Relaxed crystal structures

MgAuScSiS4 (P3m1), relaxed in r2SCAN+rVV10:
{"group": "P3m1", "cell": {"a": 3.587, "c": 14.657}, "sites": [["Mg", "1a", 0, 0, 0], ["Au", "1a", 0, 0, 0.214], ["Sc", "1a", 0, 0, 0.7738], ["Si", "1a", 0, 0, 0.3645], ["S", "1b", "1/3", "2/3", 0.0982], ["S", "1b", "1/3", "2/3", 0.4446], ["S", "1b", "1/3", "2/3", 0.6839], ["S", "1c", "2/3", "1/3", 0.8902]]}

MgAuScSiS4 (C2/m), relaxed in r2SCAN+rVV10:
{"group": "C2/m", "cell": {"a": 12.645, "b": 7.263, "c": 8.434, "beta": 89.41}, "sites": [["Mg", "2a", 0, 0, 0], ["Mg", "2b", 0, 0.5, 0], ["Sc", "4e", 0.25, 0.25, 0], ["Si", "4i", 0.3356, 0, 0.2906], ["Au", "4i", 0.3326, 0, 0.5584], ["S", "4i", 0.3362, 0, 0.836], ["S", "4i", 0.1732, 0, 0.1857], ["S", "8j", 0.4118, 0.2425, 0.1834]]}

MgAuScSiS4 (R-3), relaxed in r2SCAN+rVV10:
{"group": "R-3", "cell": {"a": 7.232, "c": 62.273}, "sites": [["Mg", "9e", 0.5, 0, 0], ["Mg", "6c", 0, 0, 0.3805], ["Mg", "3b", 0, 0, 0.5], ["Au", "18f", 0.4225, 0.1436, 0.5027], ["Sc", "18f", 0.1679, 0.3342, 0.096], ["Si", "6c", 0, 0, 0.0346], ["Si", "6c", 0, 0, 0.7252], ["Si", "6c", 0, 0, 0.7979], ["S", "18f", 0.164, 0.328, 0.0237], ["S", "6c", 0, 0, 0.6905], ["S", "6c", 0, 0, 0.0698], ["S", "18f", 0.5031, 0.4974, 0.0702], ["S", "18f", 0.8325, 0.1698, 0.1177], ["S", "6c", 0, 0, 0.4513]]}

MgAuScSiS4 (P1), relaxed in r2SCAN+rVV10:
{"group": "P1", "cell": {"a": 6.253, "b": 6.237, "c": 43.187, "alpha": 90.75, "beta": 90.06, "gamma": 119.99}, "sites": [["Au", "1a", 0.28, 0.58, 0.043], ["Au", "1a", 0.0551, 0.8056, 0.0042], ["Au", "1a", 0.8959, 0.0515, 0.0474], ["Au", "1a", 0.7483, 0.439, 0.0446], ["Au", "1a", 0.6029, -0.1527, 0.9971], ["Au", "1a", 0.806, 0.4358, 0.9578], ["Au", "1a", 0.0109, 0.1314, 0.9572], ["Au", "1a", 0.3489, 0.9506, 0.9537], ["Au", "1a", 0.3992, 0.3226, -0.0015], ["Si", "1a", 0.9576, 0.3284, 1.0038], ["S", "1a", -0.0091, 0.0212, 0.0999], ["S", "1a", 0.3241, 0.6905, 0.0981], ["S", "1a", 0.6519, 0.3576, 0.0993], ["Sc", "1a", 0.6576, 0.0272, 0.1314], ["Sc", "1a", -0.0098, 0.69, 0.1317], ["Sc", "1a", 0.3247, 0.3629, 0.1319], ["S", "1a", 0.3265, 0.0272, 0.167], ["S", "1a", -0.0028, 0.3681, 0.1674], ["S", "1a", 0.6571, 0.6997, 0.1674], ["Sc", "1a", 0.33, 0.7034, 0.1992], ["S", "1a", 0.6575, 0.0276, 0.2403], ["S", "1a", 0.0129, 0.7139, 0.2403], ["S", "1a", 0.326, 0.3828, 0.2403], ["Si", "1a", -0.0007, 0.0428, 0.2512], ["Si", "1a", 0.003, 0.0495, 0.3038], ["Mg", "1a", 0.3347, 0.7133, 0.2821], ["Mg", "1a", 0.6678, 0.3793, 0.2749], ["S", "1a", 0.3436, 0.0652, 0.3152], ["S", "1a", -0.0107, 0.3769, 0.3152], ["S", "1a", 0.678, 0.7107, 0.3152], ["Mg", "1a", 0.6728, 0.3892, 0.3544], ["S", "1a", 0.6747, 0.0622, 0.3899], ["S", "1a", 0.0072, 0.7241, 0.3898], ["S", "1a", 0.3448, 0.395, 0.3898], ["Si", "1a", 0.0098, 0.062, 0.4013], ["Si", "1a", 0.0135, 0.0687, 0.4533], ["Sc", "1a", 0.3452, 0.7322, 0.4298], ["Mg", "1a", 0.679, 0.3994, 0.4336], ["S", "1a", 0.3386, 0.0581, 0.4653], ["S", "1a", 0.0264, 0.4072, 0.4653], ["S", "1a", 0.6777, 0.7455, 0.4653], ["S", "1a", 0.6777, 0.0831, 0.5381], ["S", "1a", 0.0162, 0.7358, 0.5381], ["S", "1a", 0.3633, 0.421, 0.5381], ["Si", "1a", 0.3532, 0.7483, 0.5503], ["Si", "1a", 0.3568, 0.755, 0.6023], ["Mg", "1a", 0.0214, 0.0845, 0.571], ["Sc", "1a", 0.6882, 0.4181, 0.5743], ["S", "1a", 0.3543, 0.0907, 0.6133], ["S", "1a", 0.0234, 0.4188, 0.6132], ["S", "1a", 0.6947, 0.7594, 0.6133], ["Mg", "1a", 0.0266, 0.0944, 0.6513], ["S", "1a", 0.7015, 0.0932, 0.6879], ["S", "1a", 0.0357, 0.7775, 0.6879], ["S", "1a", 0.351, 0.4267, 0.6879], ["Si", "1a", 0.3636, 0.7675, 0.6996], ["Si", "1a", 0.3671, 0.774, 0.7521], ["Mg", "1a", 0.0325, 0.1046, 0.7297], ["Mg", "1a", 0.6984, 0.4369, 0.7225], ["S", "1a", 0.382, 0.1165, 0.763], ["S", "1a", 0.0274, 0.4485, 0.763], ["S", "1a", 0.6945, 0.7614, 0.763], ["Mg", "1a", 0.7043, 0.4475, 0.8018], ["S", "1a", 0.7101, 0.1224, 0.8367], ["S", "1a", 0.0383, 0.7812, 0.8368], ["S", "1a", 0.376, 0.4492, 0.8373], ["Sc", "1a", 0.3792, 0.1175, 0.8701], ["Sc", "1a", 0.0433, 0.4571, 0.8704], ["Sc", "1a", 0.7098, 0.79, 0.8696], ["S", "1a", 0.0457, 0.1205, 0.9034], ["S", "1a", 0.3829, 0.7892, 0.9052], ["S", "1a", 0.7106, 0.4638, 0.9051]]}

Mg3Si2S6 (P-31c), relaxed in r2SCAN+rVV10:
{"group": "P-31c", "cell": {"a": 6.176, "c": 13.087}, "sites": [["Mg", "4f", "1/3", "2/3", 0.9902], ["Mg", "2c", "1/3", "2/3", 0.25], ["Si", "4e", 0, 0, 0.0867], ["S", "12i", 0.3306, 0.3404, 0.125]]}

MgAuScSiS4 (P-1), relaxed in r2SCAN+rVV10:
{"group": "P-1", "cell": {"a": 6.268, "b": 6.267, "c": 47.956, "alpha": 89.74, "beta": 92.41, "gamma": 120.41}, "sites": [["Au", "2i", 0.218, 0.5907, 0.0241], ["Au", "2i", 0.9172, 0.7866, 0.0163], ["Au", "2i", 0.4876, 0.3435, 0.0234], ["Au", "2i", 0.6967, 0.0611, 0.0189], ["Au", "2i", -0.1728, -0.078, 0.0674], ["S", "2i", 0.1578, 0.593, 0.0736], ["S", "2i", 0.4886, 0.2616, 0.0732], ["Sc", "2i", 0.5004, -0.0665, 0.1043], ["Sc", "2i", -0.1635, 0.5915, 0.105], ["Sc", "2i", 0.1774, 0.2706, 0.1049], ["S", "2i", 0.184, -0.0688, 0.1345], ["S", "2i", -0.1426, 0.275, 0.1346], ["S", "2i", 0.5142, 0.6101, 0.1346], ["Sc", "2i", 0.2005, 0.6123, 0.1701], ["S", "2i", 0.5602, -0.0283, 0.1967], ["S", "2i", 0.8563, 0.6105, 0.1965], ["S", "2i", 0.2195, 0.2693, 0.1964], ["Si", "2i", -0.1171, -0.0478, 0.2077], ["Si", "2i", -0.0981, -0.04, 0.2554], ["Sc", "2i", 0.5606, 0.2898, 0.2341], ["S", "2i", 0.2436, -0.0174, 0.2665], ["S", "2i", 0.8861, 0.2788, 0.2664], ["S", "2i", 0.5883, 0.623, 0.2665], ["Mg", "2i", 0.2511, 0.6336, 0.2947], ["S", "2i", 0.5909, 0.9557, 0.3308], ["S", "2i", -0.0523, 0.6469, 0.3308], ["S", "2i", 0.2578, 0.3142, 0.3307], ["Si", "2i", -0.0641, -0.0266, 0.3407], ["Si", "2i", -0.0448, -0.0184, 0.3882], ["Mg", "2i", 0.2802, 0.6445, 0.3675], ["Mg", "2i", 0.6104, 0.3102, 0.3608], ["S", "2i", 0.2983, -0.0043, 0.3983], ["S", "2i", 0.9472, 0.3098, 0.3983], ["S", "2i", 0.6318, 0.6429, 0.3984], ["Mg", "2i", 0.6399, 0.3216, 0.432], ["S", "2i", 0.6597, 0.0064, 0.4662], ["S", "2i", 0.9738, 0.6551, 0.4662], ["S", "2i", 0.3267, 0.3218, 0.4661], ["Si", "2i", -0.0097, -0.004, 0.4763], ["Mg", "2i", 0.6679, 0.3341, 0.5033]]}

MgAuScSiS4 (Pnnm), relaxed in r2SCAN+rVV10:
{"group": "Pnnm", "cell": {"a": 11.468, "b": 9.242, "c": 7.648}, "sites": [["Sc", "4e", 0, 0, 0.2338], ["Mg", "4g", 0.3073, 0.1233, 0.5], ["Si", "4g", 0.2416, 0.2551, 0], ["S", "4g", 0.4287, 0.3366, 0.5], ["S", "4g", 0.4122, 0.347, 0], ["Au", "4g", 0.067, 0.3825, 0], ["S", "8h", 0.2071, 0.1232, 0.2224]]}

Mg9Au10Sc9Si8S36 (P1), no spin, relaxed in r2SCAN+rVV10:
{"group": "P1", "cell": {"a": 6.265, "b": 6.262, "c": 43.193, "alpha": 91.11, "beta": 89.16, "gamma": 120.5}, "sites": [["Au", "1a", 0.19, 0.55, 0.043], ["Au", "1a", 0.8267, 0.4529, 0.9973], ["Au", "1a", -0.0846, -0.1828, 0.0441], ["Au", "1a", 0.6805, 0.1007, 0.0427], ["Au", "1a", 0.566, 0.6913, -0.0017], ["Au", "1a", 0.4501, 0.2788, 0.9542], ["Au", "1a", 0.9306, 0.8098, 0.952], ["Au", "1a", 0.2041, 0.5491, 0.9529], ["Au", "1a", 0.0579, 0.1824, 0.9978], ["Au", "1a", 0.3055, -0.0693, 0.9996], ["S", "1a", -0.0552, 0.841, 0.099], ["S", "1a", 0.2807, 0.5194, 0.0968], ["S", "1a", 0.6053, 0.1806, 0.0968], ["Si", "1a", 0.2807, 0.8486, 0.11], ["Si", "1a", 0.2765, 0.856, 0.1623], ["Mg", "1a", -0.0607, 0.1877, 0.1327], ["Mg", "1a", 0.611, 0.5176, 0.1371], ["S", "1a", 0.6146, 0.8654, 0.1726], ["S", "1a", -0.0559, 0.5161, 0.1728], ["S", "1a", 0.2664, 0.1875, 0.1723], ["Mg", "1a", -0.0589, 0.1936, 0.2119], ["S", "1a", -0.055, 0.8747, 0.2477], ["S", "1a", 0.2619, 0.5267, 0.2478], ["S", "1a", 0.612, 0.1936, 0.2476], ["Si", "1a", 0.2719, 0.8661, 0.2594], ["Si", "1a", 0.2695, 0.872, 0.3119], ["Mg", "1a", -0.0628, 0.2036, 0.29], ["Mg", "1a", 0.6044, 0.5355, 0.2828], ["S", "1a", 0.5948, 0.8596, 0.3229], ["S", "1a", 0.9272, 0.5461, 0.323], ["S", "1a", 0.2828, 0.2132, 0.3229], ["Mg", "1a", 0.599, 0.544, 0.3625], ["S", "1a", 0.9268, 0.8705, 0.3984], ["S", "1a", 0.2744, 0.5531, 0.3983], ["S", "1a", 0.5935, 0.2203, 0.3982], ["Si", "1a", 0.2641, -0.118, 0.41], ["Si", "1a", 0.2617, -0.1122, 0.4626], ["Mg", "1a", 0.5969, 0.5522, 0.4405], ["Mg", "1a", 0.9298, 0.2183, 0.4333], ["S", "1a", 0.6016, -0.0968, 0.4733], ["S", "1a", -0.0659, 0.5467, 0.4735], ["S", "1a", 0.2477, 0.2152, 0.4734], ["Mg", "1a", 0.9263, 0.2246, 0.5128], ["S", "1a", 0.9241, -0.1009, 0.5471], ["S", "1a", 0.2555, 0.5607, 0.5476], ["S", "1a", 0.5947, 0.2291, 0.5476], ["Sc", "1a", 0.5897, -0.1007, 0.5809], ["Sc", "1a", 0.9241, 0.5685, 0.5807], ["Sc", "1a", 0.2588, 0.2339, 0.5806], ["S", "1a", 0.2515, -0.0941, 0.6161], ["S", "1a", 0.9242, 0.2336, 0.6162], ["S", "1a", 0.5944, 0.576, 0.6161], ["Sc", "1a", 0.9221, -0.0903, 0.6495], ["S", "1a", 0.5921, -0.086, 0.6878], ["S", "1a", 0.9196, 0.5861, 0.6873], ["S", "1a", 0.2495, 0.2441, 0.6878], ["Sc", "1a", 0.2541, -0.0811, 0.7209], ["Sc", "1a", 0.9198, 0.2534, 0.721], ["Sc", "1a", 0.5854, 0.5846, 0.7212], ["S", "1a", 0.9193, -0.0826, 0.7564], ["S", "1a", 0.246, 0.5911, 0.7562], ["S", "1a", 0.5913, 0.2618, 0.7562], ["Sc", "1a", 0.9174, 0.5955, 0.7901], ["S", "1a", 0.2633, -0.0527, 0.8256], ["S", "1a", 0.9233, 0.255, 0.8256], ["S", "1a", 0.5685, 0.5949, 0.8262], ["Si", "1a", 0.5845, -0.0657, 0.8374], ["Si", "1a", 0.5748, -0.0586, 0.8907], ["Sc", "1a", 0.2472, 0.2652, 0.8628], ["S", "1a", 0.9079, -0.0461, 0.9025], ["S", "1a", 0.2377, 0.6076, 0.8993], ["S", "1a", 0.5688, 0.2703, 0.9017]]}

MgAuScSiS4 (P21/c), relaxed in r2SCAN+rVV10:
{"group": "P2_1/c", "cell": {"a": 14.414, "b": 7.216, "c": 6.218, "beta": 94.57}, "sites": [["Mg", "4e", 0.2192, 0.1203, 0.2966], ["Au", "4e", 0.478, 0.23, 0.1595], ["Sc", "4e", 0.0111, 0.6242, 0.2463], ["Si", "4e", 0.3697, 0.6399, 0.3054], ["S", "4e", 0.1035, 0.1354, 0.9451], ["S", "4e", 0.1031, 0.6143, 0.9237], ["S", "4e", 0.2943, 0.6513, 0.597], ["S", "4e", 0.3259, 0.1222, 0.6494]]}
